Relaxed structures from a DFT study of the reaction SiH3* → SiH2* + H* (decomposition of an adsorbed fragment; the group's H moves to a surface Ge atom that is bonded to its site, and its Si atom bonds to a surface Ge atom that is bonded to its site) at neighbouring atoms of two dimers in one row (Ge-SiH3 and Ge-H) on otherwise clean Ge(001)-2×1

They can include metastable forms and reference structures, such as a clean host or a free molecule. Learned potentials proposed many of the starting structures, and made any amorphous part.

A slab (Ge112H38Si), relaxed in r2SCAN+rVV10 with the first 64 atoms held:
151
Lattice="16.001 0 0 0 16.001 0 0 0 25" pbc="T T F"
H 2 0.829 6
H 6 0.829 6
H 10.001 0.829 6
H 14.001 0.829 6
H 2 3.171 6
H 6 3.171 6
H 10.001 3.171 6
H 14.001 3.171 6
H 2 4.829 6
H 6 4.829 6
H 10.001 4.829 6
H 14.001 4.829 6
H 2 7.171 6
H 6 7.171 6
H 10.001 7.171 6
H 14.001 7.171 6
H 2 8.83 6
H 6 8.83 6
H 10.001 8.83 6
H 14.001 8.83 6
H 2 11.172 6
H 6 11.172 6
H 10.001 11.172 6
H 14.001 11.172 6
H 2 12.83 6
H 6 12.83 6
H 10.001 12.83 6
H 14.001 12.83 6
H 2 15.172 6
H 6 15.172 6
H 10.001 15.172 6
H 14.001 15.172 6
Ge 2 2 7
Ge 6 2 7
Ge 10.001 2 7
Ge 14.001 2 7
Ge 2 6 7
Ge 6 6 7
Ge 10.001 6 7
Ge 14.001 6 7
Ge 2 10.001 7
Ge 6 10.001 7
Ge 10.001 10.001 7
Ge 14.001 10.001 7
Ge 2 14.001 7
Ge 6 14.001 7
Ge 10.001 14.001 7
Ge 14.001 14.001 7
Ge 0 2 8.414
Ge 4 2 8.414
Ge 8.001 2 8.414
Ge 12.001 2 8.414
Ge 0 6 8.414
Ge 4 6 8.414
Ge 8.001 6 8.414
Ge 12.001 6 8.414
Ge 0 10.001 8.414
Ge 4 10.001 8.414
Ge 8.001 10.001 8.414
Ge 12.001 10.001 8.414
Ge 0 14.001 8.414
Ge 4 14.001 8.414
Ge 8.001 14.001 8.414
Ge 12.001 14.001 8.414
Ge 4.021 -0.001 9.828
Ge 7.941 0.001 9.825
Ge 12.015 0.003 9.822
Ge 15.941 0.001 9.822
Ge 4.054 3.996 9.814
Ge 7.999 4.001 9.829
Ge 12.048 4.002 9.832
Ge 15.988 3.998 9.82
Ge 4.015 8.001 9.825
Ge 7.947 8.001 9.822
Ge 12.026 7.999 9.82
Ge 15.941 8 9.821
Ge 4.055 12.005 9.816
Ge 7.993 11.999 9.828
Ge 12.037 11.997 9.831
Ge 15.991 12.004 9.819
Ge 1.971 0.001 11.143
Ge 2.03 4.001 11.143
Ge 1.969 8.002 11.144
Ge 9.985 8.003 11.134
Ge 2.03 12.005 11.146
Ge 9.974 15.999 11.147
Ge 10.027 4.037 11.189
Ge 10.017 11.965 11.187
Ge 13.973 0.006 11.324
Ge 6.022 3.981 11.302
Ge 14.031 3.993 11.316
Ge 5.978 8.006 11.323
Ge 13.98 7.993 11.329
Ge 6.019 12.021 11.307
Ge 14.025 12.007 11.303
Ge 5.979 15.994 11.339
Ge 2.001 2.001 12.53
Ge 10.005 2.004 12.542
Ge 1.998 6.002 12.534
Ge 1.997 10.003 12.534
Ge 2 14.005 12.537
Ge 9.964 14.002 12.518
Ge 10.039 6.054 12.572
Ge 10.002 9.944 12.565
Ge 5.972 5.975 12.743
Ge 5.998 2 12.791
Ge 14.006 2.001 12.792
Ge 14 5.975 12.777
Ge 5.981 10.028 12.754
Ge 14.017 10.022 12.758
Ge 6.017 13.998 12.806
Ge 14.015 14.002 12.77
Ge 0.091 1.87 14.129
Ge 8.083 1.851 14.141
Ge 3.91 2.125 14.126
Ge 11.921 2.143 14.141
Ge 3.916 5.866 14.123
Ge 11.929 5.915 14.126
Ge 8.054 6.02 14.058
Ge 0.08 6.126 14.12
Ge 0.081 9.871 14.124
Ge 8.068 10.009 14.06
Ge 11.931 9.992 14.068
Ge 3.915 10.135 14.121
Ge 3.919 13.866 14.128
Ge 11.905 13.974 14.068
Ge 0.087 14.129 14.132
Ge 8.124 14.089 14.127
Ge 10.961 0.046 14.941
Ge 0.987 4.002 14.913
Ge 9.034 3.951 14.94
Ge 3.025 8 14.904
Ge 0.981 11.996 14.918
Ge 3.015 15.993 14.915
Ge 8.717 12.019 15.314
Ge 11.217 11.982 15.327
Ge 11.939 7.979 15.448
Ge 8.111 8.014 15.471
Ge 0.623 0 15.744
Ge 3.379 3.998 15.74
Ge 11.421 4.03 15.734
Ge 0.625 7.996 15.733
Ge 3.374 11.999 15.742
Ge 8.577 15.971 15.747
H 6.813 7.989 16.301
H 13.225 8.007 16.299
H 8.226 11.979 16.773
H 11.776 12.013 16.76
Si 10.033 8.025 16.868
H 10.017 9.262 17.698
H 10.01 6.846 17.776

A slab (Ge112H36Si), relaxed in r2SCAN+rVV10 with the first 64 atoms held:
149
Lattice="16.001 0 0 0 16.001 0 0 0 25" pbc="T T F"
H 2 0.829 6
H 6 0.829 6
H 10.001 0.829 6
H 14.001 0.829 6
H 2 3.171 6
H 6 3.171 6
H 10.001 3.171 6
H 14.001 3.171 6
H 2 4.829 6
H 6 4.829 6
H 10.001 4.829 6
H 14.001 4.829 6
H 2 7.171 6
H 6 7.171 6
H 10.001 7.171 6
H 14.001 7.171 6
H 2 8.83 6
H 6 8.83 6
H 10.001 8.83 6
H 14.001 8.83 6
H 2 11.172 6
H 6 11.172 6
H 10.001 11.172 6
H 14.001 11.172 6
H 2 12.83 6
H 6 12.83 6
H 10.001 12.83 6
H 14.001 12.83 6
H 2 15.172 6
H 6 15.172 6
H 10.001 15.172 6
H 14.001 15.172 6
Ge 2 2 7
Ge 6 2 7
Ge 10.001 2 7
Ge 14.001 2 7
Ge 2 6 7
Ge 6 6 7
Ge 10.001 6 7
Ge 14.001 6 7
Ge 2 10.001 7
Ge 6 10.001 7
Ge 10.001 10.001 7
Ge 14.001 10.001 7
Ge 2 14.001 7
Ge 6 14.001 7
Ge 10.001 14.001 7
Ge 14.001 14.001 7
Ge 0 2 8.414
Ge 4 2 8.414
Ge 8.001 2 8.414
Ge 12.001 2 8.414
Ge 0 6 8.414
Ge 4 6 8.414
Ge 8.001 6 8.414
Ge 12.001 6 8.414
Ge 0 10.001 8.414
Ge 4 10.001 8.414
Ge 8.001 10.001 8.414
Ge 12.001 10.001 8.414
Ge 0 14.001 8.414
Ge 4 14.001 8.414
Ge 8.001 14.001 8.414
Ge 12.001 14.001 8.414
Ge 4.02 0 9.827
Ge 7.943 0 9.826
Ge 12.015 0.002 9.823
Ge 15.942 0.001 9.821
Ge 4.055 3.996 9.814
Ge 7.998 4.001 9.83
Ge 12.049 4.003 9.833
Ge 15.99 3.997 9.819
Ge 4.015 8 9.823
Ge 7.947 8.002 9.824
Ge 12.023 8 9.824
Ge 15.942 7.999 9.82
Ge 4.055 12.006 9.815
Ge 7.993 11.999 9.828
Ge 12.038 11.996 9.833
Ge 15.992 12.004 9.818
Ge 1.971 0.001 11.142
Ge 2.031 4.002 11.143
Ge 1.97 8.001 11.143
Ge 9.981 7.999 11.148
Ge 2.031 12.003 11.145
Ge 9.977 15.998 11.149
Ge 10.026 4.033 11.19
Ge 10.016 11.968 11.192
Ge 13.973 0.007 11.323
Ge 6.022 3.982 11.302
Ge 14.033 3.991 11.313
Ge 5.975 8.004 11.322
Ge 13.98 7.992 11.329
Ge 6.018 12.024 11.306
Ge 14.028 12.01 11.302
Ge 5.977 15.997 11.336
Ge 2.001 2.001 12.53
Ge 10.001 2.002 12.542
Ge 1.999 6.001 12.534
Ge 1.998 10.001 12.532
Ge 2 14.004 12.535
Ge 9.954 13.997 12.529
Ge 10.045 6.049 12.584
Ge 9.999 9.949 12.581
Ge 5.974 5.975 12.743
Ge 5.978 10.028 12.748
Ge 6 2.001 12.791
Ge 14.004 2.001 12.79
Ge 14.005 5.972 12.773
Ge 14.025 10.024 12.753
Ge 6.014 14.003 12.802
Ge 14.016 14.002 12.769
Ge 0.09 1.871 14.127
Ge 8.085 1.854 14.139
Ge 3.911 2.128 14.126
Ge 11.919 2.141 14.137
Ge 3.918 5.865 14.121
Ge 11.937 5.908 14.127
Ge 8.042 6.023 14.08
Ge 0.082 6.127 14.119
Ge 0.085 9.869 14.122
Ge 8.045 10.01 14.08
Ge 11.947 9.994 14.074
Ge 3.916 10.135 14.117
Ge 3.918 13.869 14.125
Ge 11.913 13.959 14.077
Ge 0.087 14.13 14.13
Ge 8.109 14.1 14.131
Ge 10.968 0.039 14.931
Ge 0.988 4.002 14.911
Ge 9.033 3.956 14.937
Ge 3.03 8 14.903
Ge 0.985 11.997 14.911
Ge 3.015 15.997 14.913
Ge 8.695 12.027 15.314
Ge 11.967 7.972 15.439
Ge 11.217 11.977 15.361
Ge 8.098 8.014 15.482
Ge 0.623 0.001 15.742
Ge 3.379 3.999 15.739
Ge 11.42 4.025 15.731
Ge 0.627 7.996 15.733
Ge 3.376 12 15.737
Ge 8.584 15.979 15.747
H 13.261 7.998 16.286
H 8.194 11.99 16.769
Si 10.041 8.019 16.851
H 10.046 9.25 17.689
H 10.032 6.832 17.75

A slab (Ge112H36Si), relaxed in r2SCAN+rVV10 with the first 64 atoms held:
149
Lattice="16.001 0 0 0 16.001 0 0 0 25" pbc="T T F"
H 2 0.829 6
H 6 0.829 6
H 10.001 0.829 6
H 14.001 0.829 6
H 2 3.171 6
H 6 3.171 6
H 10.001 3.171 6
H 14.001 3.171 6
H 2 4.829 6
H 6 4.829 6
H 10.001 4.829 6
H 14.001 4.829 6
H 2 7.171 6
H 6 7.171 6
H 10.001 7.171 6
H 14.001 7.171 6
H 2 8.83 6
H 6 8.83 6
H 10.001 8.83 6
H 14.001 8.83 6
H 2 11.172 6
H 6 11.172 6
H 10.001 11.172 6
H 14.001 11.172 6
H 2 12.83 6
H 6 12.83 6
H 10.001 12.83 6
H 14.001 12.83 6
H 2 15.172 6
H 6 15.172 6
H 10.001 15.172 6
H 14.001 15.172 6
Ge 2 2 7
Ge 6 2 7
Ge 10.001 2 7
Ge 14.001 2 7
Ge 2 6 7
Ge 6 6 7
Ge 10.001 6 7
Ge 14.001 6 7
Ge 2 10.001 7
Ge 6 10.001 7
Ge 10.001 10.001 7
Ge 14.001 10.001 7
Ge 2 14.001 7
Ge 6 14.001 7
Ge 10.001 14.001 7
Ge 14.001 14.001 7
Ge 0 2 8.414
Ge 4 2 8.414
Ge 8.001 2 8.414
Ge 12.001 2 8.414
Ge 0 6 8.414
Ge 4 6 8.414
Ge 8.001 6 8.414
Ge 12.001 6 8.414
Ge 0 10.001 8.414
Ge 4 10.001 8.414
Ge 8.001 10.001 8.414
Ge 12.001 10.001 8.414
Ge 0 14.001 8.414
Ge 4 14.001 8.414
Ge 8.001 14.001 8.414
Ge 12.001 14.001 8.414
Ge 4.025 0 9.832
Ge 7.952 0.001 9.836
Ge 12.018 0 9.826
Ge 15.937 0 9.825
Ge 4.054 3.995 9.813
Ge 7.981 4.007 9.831
Ge 12.048 4.007 9.834
Ge 15.99 3.996 9.817
Ge 4.014 8 9.82
Ge 7.947 8.001 9.828
Ge 12.026 8 9.821
Ge 15.947 8 9.817
Ge 4.052 12.006 9.812
Ge 7.983 11.995 9.832
Ge 12.049 11.993 9.834
Ge 15.99 12.005 9.817
Ge 1.969 -0.001 11.141
Ge 2.03 3.995 11.142
Ge 1.972 8 11.143
Ge 2.029 12.007 11.142
Ge 9.991 0.001 11.155
Ge 10.019 3.979 11.176
Ge 9.992 7.998 11.154
Ge 10.019 12.022 11.178
Ge 5.982 0.001 11.345
Ge 13.968 0 11.331
Ge 6.009 3.969 11.312
Ge 14.032 3.973 11.309
Ge 5.973 8.001 11.318
Ge 13.981 8 11.318
Ge 6.009 12.033 11.31
Ge 14.033 12.028 11.31
Ge 1.994 1.998 12.535
Ge 1.994 5.998 12.528
Ge 1.995 10.004 12.526
Ge 1.994 14.003 12.538
Ge 9.962 1.987 12.555
Ge 9.989 6.033 12.553
Ge 9.994 9.966 12.553
Ge 9.964 14.015 12.556
Ge 5.962 5.977 12.738
Ge 14.016 5.975 12.741
Ge 5.961 10.025 12.736
Ge 14.021 10.025 12.741
Ge 6.021 1.996 12.816
Ge 13.971 1.994 12.799
Ge 6.02 14.007 12.813
Ge 13.973 14.007 12.798
Ge 0.07 1.864 14.121
Ge 8.113 1.917 14.15
Ge 3.913 2.126 14.121
Ge 11.881 2.128 14.138
Ge 11.939 5.817 14.078
Ge 3.908 5.858 14.121
Ge 8.038 5.891 14.06
Ge 0.078 6.117 14.111
Ge 0.081 9.882 14.111
Ge 3.907 10.142 14.121
Ge 8.037 10.105 14.056
Ge 11.945 10.187 14.079
Ge 3.915 13.874 14.124
Ge 11.883 13.885 14.139
Ge 0.07 14.135 14.123
Ge 8.111 14.083 14.147
Ge 3.008 0 14.912
Ge 10.955 0.005 14.904
Ge 0.976 3.988 14.907
Ge 3.016 8 14.886
Ge 0.977 12.011 14.909
Ge 11.673 8.002 15.079
Ge 8.348 7.999 15.214
Ge 8.795 12.048 15.345
Ge 8.802 3.95 15.351
Ge 0.615 0 15.737
Ge 8.584 -0.001 15.712
Ge 3.368 3.991 15.738
Ge 11.346 4.009 15.718
Ge 0.615 7.999 15.716
Ge 3.37 12.009 15.74
Ge 11.339 11.998 15.705
H 8.116 4.033 16.731
H 8.118 11.96 16.729
Si 10.055 8.004 16.815
H 10.118 6.763 17.629
H 10.116 9.245 17.629

A slab (Ge112H36Si), relaxed in r2SCAN+rVV10 with the first 64 atoms held:
149
Lattice="16.001 0 0 0 16.001 0 0 0 25" pbc="T T F"
H 2 0.829 6
H 6 0.829 6
H 10.001 0.829 6
H 14.001 0.829 6
H 2 3.171 6
H 6 3.171 6
H 10.001 3.171 6
H 14.001 3.171 6
H 2 4.829 6
H 6 4.829 6
H 10.001 4.829 6
H 14.001 4.829 6
H 2 7.171 6
H 6 7.171 6
H 10.001 7.171 6
H 14.001 7.171 6
H 2 8.83 6
H 6 8.83 6
H 10.001 8.83 6
H 14.001 8.83 6
H 2 11.172 6
H 6 11.172 6
H 10.001 11.172 6
H 14.001 11.172 6
H 2 12.83 6
H 6 12.83 6
H 10.001 12.83 6
H 14.001 12.83 6
H 2 15.172 6
H 6 15.172 6
H 10.001 15.172 6
H 14.001 15.172 6
Ge 2 2 7
Ge 6 2 7
Ge 10.001 2 7
Ge 14.001 2 7
Ge 2 6 7
Ge 6 6 7
Ge 10.001 6 7
Ge 14.001 6 7
Ge 2 10.001 7
Ge 6 10.001 7
Ge 10.001 10.001 7
Ge 14.001 10.001 7
Ge 2 14.001 7
Ge 6 14.001 7
Ge 10.001 14.001 7
Ge 14.001 14.001 7
Ge 0 2 8.414
Ge 4 2 8.414
Ge 8.001 2 8.414
Ge 12.001 2 8.414
Ge 0 6 8.414
Ge 4 6 8.414
Ge 8.001 6 8.414
Ge 12.001 6 8.414
Ge 0 10.001 8.414
Ge 4 10.001 8.414
Ge 8.001 10.001 8.414
Ge 12.001 10.001 8.414
Ge 0 14.001 8.414
Ge 4 14.001 8.414
Ge 8.001 14.001 8.414
Ge 12.001 14.001 8.414
Ge 7.946 0.001 9.83
Ge 12.013 0.004 9.828
Ge 4.053 3.998 9.816
Ge 7.974 3.999 9.812
Ge 12.055 4 9.817
Ge 15.988 3.999 9.82
Ge 4.016 8.003 9.826
Ge 7.952 8 9.831
Ge 12.022 7.996 9.827
Ge 15.942 8.003 9.822
Ge 4.063 12.003 9.822
Ge 7.993 12.004 9.827
Ge 12.054 12.001 9.827
Ge 15.986 12.001 9.829
Ge 4.02 15.999 9.828
Ge 15.944 15.998 9.819
Ge 2.027 3.999 11.144
Ge 10.012 4.025 11.125
Ge 1.97 8.005 11.146
Ge 2.035 12.001 11.144
Ge 1.972 15.996 11.143
Ge 9.986 8.028 11.164
Ge 10.03 11.993 11.159
Ge 9.974 15.983 11.164
Ge 6.019 3.99 11.313
Ge 14.026 3.994 11.314
Ge 5.98 8.022 11.327
Ge 13.978 8.018 11.331
Ge 6.029 12.014 11.321
Ge 14.024 11.999 11.328
Ge 5.978 15.981 11.337
Ge 13.978 15.979 11.319
Ge 2.003 1.998 12.528
Ge 10.01 2.031 12.504
Ge 2 6.001 12.53
Ge 10.028 6.006 12.526
Ge 1.998 10.002 12.54
Ge 2.001 14 12.539
Ge 10.013 9.997 12.559
Ge 9.973 13.997 12.561
Ge 5.988 1.993 12.778
Ge 14.039 1.985 12.759
Ge 5.968 5.997 12.75
Ge 14.031 5.995 12.759
Ge 6.017 10.024 12.788
Ge 13.967 10.015 12.807
Ge 6.03 13.992 12.817
Ge 13.983 13.992 12.799
Ge 8.085 1.832 14.095
Ge 0.098 1.861 14.131
Ge 11.942 1.971 14.062
Ge 3.91 2.122 14.125
Ge 3.908 5.877 14.125
Ge 11.936 6.001 14.076
Ge 0.092 6.129 14.128
Ge 8.062 6.085 14.062
Ge 0.071 9.875 14.122
Ge 3.925 10.144 14.127
Ge 8.124 10.06 14.1
Ge 3.924 13.864 14.127
Ge 0.08 14.122 14.124
Ge 11.868 10.146 14.152
Ge 11.905 13.784 14.151
Ge 8.125 14.029 14.155
Ge 0.988 3.996 14.91
Ge 3.02 8.016 14.909
Ge 0.982 11.996 14.917
Ge 10.968 15.893 14.914
Ge 3.017 15.988 14.913
Ge 8.809 3.971 14.987
Ge 11.29 3.981 15.293
Ge 11.673 8.04 15.373
Ge 8.834 12.02 15.397
Ge 8.225 8.051 15.487
Ge 3.381 3.999 15.736
Ge 0.622 8.006 15.737
Ge 3.374 12.004 15.746
Ge 0.625 15.988 15.742
Ge 8.588 15.966 15.701
Ge 11.378 11.974 15.828
H 11.659 3.971 16.785
H 8.094 11.987 16.754
Si 10.029 7.912 17.02
H 10.005 6.621 17.755
H 10.023 9.073 17.944

A slab (Ge112H36Si), relaxed in r2SCAN+rVV10 with the first 64 atoms held:
149
Lattice="16.001 0 0 0 16.001 0 0 0 25" pbc="T T F"
H 2 0.829 6
H 6 0.829 6
H 10.001 0.829 6
H 14.001 0.829 6
H 2 3.171 6
H 6 3.171 6
H 10.001 3.171 6
H 14.001 3.171 6
H 2 4.829 6
H 6 4.829 6
H 10.001 4.829 6
H 14.001 4.829 6
H 2 7.171 6
H 6 7.171 6
H 10.001 7.171 6
H 14.001 7.171 6
H 2 8.83 6
H 6 8.83 6
H 10.001 8.83 6
H 14.001 8.83 6
H 2 11.172 6
H 6 11.172 6
H 10.001 11.172 6
H 14.001 11.172 6
H 2 12.83 6
H 6 12.83 6
H 10.001 12.83 6
H 14.001 12.83 6
H 2 15.172 6
H 6 15.172 6
H 10.001 15.172 6
H 14.001 15.172 6
Ge 2 2 7
Ge 6 2 7
Ge 10.001 2 7
Ge 14.001 2 7
Ge 2 6 7
Ge 6 6 7
Ge 10.001 6 7
Ge 14.001 6 7
Ge 2 10.001 7
Ge 6 10.001 7
Ge 10.001 10.001 7
Ge 14.001 10.001 7
Ge 2 14.001 7
Ge 6 14.001 7
Ge 10.001 14.001 7
Ge 14.001 14.001 7
Ge 0 2 8.414
Ge 4 2 8.414
Ge 8.001 2 8.414
Ge 12.001 2 8.414
Ge 0 6 8.414
Ge 4 6 8.414
Ge 8.001 6 8.414
Ge 12.001 6 8.414
Ge 0 10.001 8.414
Ge 4 10.001 8.414
Ge 8.001 10.001 8.414
Ge 12.001 10.001 8.414
Ge 0 14.001 8.414
Ge 4 14.001 8.414
Ge 8.001 14.001 8.414
Ge 12.001 14.001 8.414
Ge 4.025 0.004 9.84
Ge 7.945 0.004 9.839
Ge 11.989 0.009 9.841
Ge 15.931 0.002 9.826
Ge 4.057 3.99 9.811
Ge 7.995 3.999 9.826
Ge 12.082 3.986 9.807
Ge 15.994 3.998 9.824
Ge 4.014 8.007 9.816
Ge 7.949 8.002 9.815
Ge 12.048 8.016 9.797
Ge 15.953 8.002 9.818
Ge 4.06 11.999 9.829
Ge 7.973 11.995 9.829
Ge 12.027 11.992 9.838
Ge 15.978 12.001 9.827
Ge 1.964 0.003 11.144
Ge 10.064 3.947 11.123
Ge 2.037 3.999 11.144
Ge 1.977 7.999 11.146
Ge 10.013 8.036 11.089
Ge 2.023 12.006 11.146
Ge 9.956 0.037 11.202
Ge 9.994 11.994 11.186
Ge 13.956 0.013 11.329
Ge 6.014 3.966 11.305
Ge 14.038 3.985 11.322
Ge 5.971 8.015 11.308
Ge 13.986 7.997 11.314
Ge 6.024 12.008 11.347
Ge 14.007 12.005 11.325
Ge 5.987 0.016 11.363
Ge 10.1 6.013 12.368
Ge 1.986 2.001 12.536
Ge 2.02 6 12.536
Ge 1.985 10.002 12.53
Ge 1.99 14.005 12.538
Ge 9.946 14.012 12.538
Ge 9.925 2.033 12.634
Ge 9.918 9.954 12.563
Ge 5.965 5.988 12.697
Ge 13.964 2.001 12.811
Ge 14.027 5.994 12.762
Ge 5.978 9.992 12.806
Ge 14.008 9.997 12.775
Ge 6.008 14.01 12.816
Ge 13.992 14.006 12.782
Ge 6.026 2.019 12.852
Ge 8.157 5.956 13.753
Ge 0.067 1.865 14.128
Ge 3.902 2.132 14.127
Ge 11.938 5.78 14.065
Ge 3.939 5.862 14.134
Ge 0.1 6.115 14.114
Ge 0.081 9.862 14.136
Ge 11.888 10.028 14.076
Ge 3.889 10.13 14.129
Ge 3.905 13.875 14.131
Ge 11.88 13.989 14.086
Ge 0.072 14.129 14.133
Ge 8.103 14.118 14.145
Ge 11.882 2.177 14.173
Ge 8.044 9.947 14.193
Ge 8.078 2.032 14.294
Ge 3.002 0.004 14.918
Ge 10.931 0.077 14.948
Ge 0.986 3.986 14.916
Ge 11.085 7.881 14.894
Ge 3.019 7.988 14.91
Ge 0.973 12 14.916
Ge 8.633 7.774 15.342
Ge 11.161 12.005 15.348
Ge 8.826 4.223 15.359
Ge 8.667 12.034 15.351
Ge 0.61 0 15.744
Ge 3.377 3.995 15.747
Ge 0.624 7.979 15.738
Ge 3.362 12.003 15.743
Ge 8.572 0.014 15.757
Ge 11.369 4.055 15.785
H 8.216 12.029 16.822
H 11.756 11.974 16.765
H 6.498 6.026 16.855
Si 7.989 5.956 16.883
H 8.424 6.053 18.307

A slab (Ge112H38Si), relaxed in r2SCAN+rVV10 with the first 64 atoms held:
151
Lattice="16.001 0 0 0 16.001 0 0 0 25" pbc="T T F"
H 2 0.829 6
H 6 0.829 6
H 10.001 0.829 6
H 14.001 0.829 6
H 2 3.171 6
H 6 3.171 6
H 10.001 3.171 6
H 14.001 3.171 6
H 2 4.829 6
H 6 4.829 6
H 10.001 4.829 6
H 14.001 4.829 6
H 2 7.171 6
H 6 7.171 6
H 10.001 7.171 6
H 14.001 7.171 6
H 2 8.83 6
H 6 8.83 6
H 10.001 8.83 6
H 14.001 8.83 6
H 2 11.172 6
H 6 11.172 6
H 10.001 11.172 6
H 14.001 11.172 6
H 2 12.83 6
H 6 12.83 6
H 10.001 12.83 6
H 14.001 12.83 6
H 2 15.172 6
H 6 15.172 6
H 10.001 15.172 6
H 14.001 15.172 6
Ge 2 2 7
Ge 6 2 7
Ge 10.001 2 7
Ge 14.001 2 7
Ge 2 6 7
Ge 6 6 7
Ge 10.001 6 7
Ge 14.001 6 7
Ge 2 10.001 7
Ge 6 10.001 7
Ge 10.001 10.001 7
Ge 14.001 10.001 7
Ge 2 14.001 7
Ge 6 14.001 7
Ge 10.001 14.001 7
Ge 14.001 14.001 7
Ge 0 2 8.414
Ge 4 2 8.414
Ge 8.001 2 8.414
Ge 12.001 2 8.414
Ge 0 6 8.414
Ge 4 6 8.414
Ge 8.001 6 8.414
Ge 12.001 6 8.414
Ge 0 10.001 8.414
Ge 4 10.001 8.414
Ge 8.001 10.001 8.414
Ge 12.001 10.001 8.414
Ge 0 14.001 8.414
Ge 4 14.001 8.414
Ge 8.001 14.001 8.414
Ge 12.001 14.001 8.414
Ge 4.027 0.003 9.839
Ge 7.946 0.003 9.835
Ge 11.994 0.008 9.837
Ge 15.937 0.001 9.824
Ge 4.054 3.991 9.813
Ge 7.984 3.994 9.813
Ge 12.072 3.985 9.804
Ge 15.991 3.998 9.826
Ge 4.015 8.008 9.818
Ge 7.959 8.005 9.817
Ge 12.045 8.015 9.799
Ge 15.954 8.003 9.819
Ge 4.061 11.998 9.832
Ge 7.977 12 9.828
Ge 12.022 11.992 9.843
Ge 15.973 12 9.833
Ge 1.968 0.001 11.144
Ge 2.034 4.002 11.148
Ge 10.042 3.959 11.101
Ge 1.978 8.002 11.148
Ge 10.015 8.042 11.1
Ge 2.023 12.004 11.147
Ge 9.959 0.022 11.194
Ge 9.988 11.977 11.193
Ge 13.962 0.004 11.325
Ge 6.015 3.974 11.304
Ge 14.027 3.998 11.32
Ge 5.978 8.02 11.304
Ge 13.99 8.008 11.315
Ge 13.999 11.991 11.336
Ge 5.989 0.008 11.362
Ge 6.03 12 11.35
Ge 10.12 6.001 12.344
Ge 1.988 2 12.534
Ge 2.026 6.002 12.54
Ge 1.989 10.004 12.535
Ge 1.992 14.005 12.539
Ge 9.945 14.004 12.539
Ge 9.922 2.033 12.591
Ge 9.95 9.962 12.579
Ge 5.985 5.999 12.696
Ge 6.017 2.016 12.839
Ge 13.996 2.004 12.793
Ge 14.039 6.003 12.762
Ge 6.001 9.985 12.818
Ge 13.983 9.991 12.805
Ge 6.009 14.002 12.818
Ge 13.998 14.004 12.784
Ge 8.189 5.992 13.737
Ge 11.912 6.006 14
Ge 0.08 1.867 14.139
Ge 3.901 2.127 14.127
Ge 11.886 2.061 14.117
Ge 3.953 5.867 14.131
Ge 0.106 6.122 14.123
Ge 0.078 9.859 14.136
Ge 11.857 9.978 14.101
Ge 3.902 10.128 14.128
Ge 3.907 13.869 14.133
Ge 11.886 13.962 14.09
Ge 0.077 14.125 14.136
Ge 8.076 9.923 14.204
Ge 8.105 14.088 14.154
Ge 8.083 1.991 14.263
Ge 0.995 3.995 14.921
Ge 3.028 7.99 14.914
Ge 0.975 11.992 14.918
Ge 3.005 15.998 14.921
Ge 10.889 0.01 14.975
Ge 11.189 4.086 15.319
Ge 8.693 4.213 15.346
Ge 8.732 7.758 15.349
Ge 11.226 7.94 15.313
Ge 8.698 12.013 15.362
Ge 11.195 11.978 15.357
Ge 3.389 3.997 15.743
Ge 0.634 7.986 15.744
Ge 3.364 11.998 15.745
Ge 0.612 15.995 15.749
Ge 8.532 -0.002 15.771
H 11.777 4.115 16.742
H 11.788 7.885 16.745
H 8.228 12.029 16.828
H 11.768 12.01 16.783
H 6.506 6.007 16.87
Si 7.998 5.993 16.889
H 8.446 5.995 18.311
